Relaxed surfaces of As3Sc2Na13 (P-3m1)

Miller indices refer to the conventional cell with roughly a = 3.9 Å, c = 43.5 Å. A slab's termination, or an adsorbate's site, needn't be the most stable one. Unless it was free, the lattice is the bulk crystal's, which may come from another functional.

A (0001) slab (3 As, 13 Na and 2 Sc atoms), relaxed in r2SCAN with the first 13 atoms held:
18
Lattice="3.9469 0 0 -1.9735 3.4181 0 0 0 57.3948" pbc="T T F"
Na 0 0 13.411
Na 0 2.279 16.396
Na 1.973 1.139 19.396
Na 0 0 22.391
Na 0 2.279 25.387
Na 1.973 1.139 28.386
Na 0 0 31.371
Na 0 2.279 34.359
Na 1.973 1.139 37.333
Na 0 0 40.612
As 0 2.279 42.24
Sc 1.973 1.139 43.68
As 0 0 45.278
Na 0 2.279 7.518
Na 1.973 1.139 10.438
Sc 0 2.279 46.879
As 1.973 1.139 48.331
Na 0 0 49.866

A (0001) slab (3 As, 13 Na and 2 Sc atoms), relaxed in r2SCAN with the first 14 atoms held:
18
Lattice="3.9469 0 0 -1.9735 3.4181 0 0 0 57.7007" pbc="T T F"
Na 0 2.279 13.423
Na 1.973 1.139 16.423
Na 0 0 19.418
Na 0 2.279 22.414
Na 1.973 1.139 25.413
Na 0 0 28.398
Na 0 2.279 31.386
Na 1.973 1.139 34.359
Na 0 0 37.638
As 0 2.279 39.266
Sc 1.973 1.139 40.707
As 0 0 42.305
Sc 0 2.279 43.904
As 1.973 1.139 45.344
Na 1.973 1.139 7.469
Na 0 0 10.421
Na 0 0 46.973
Na 0 2.279 50.24
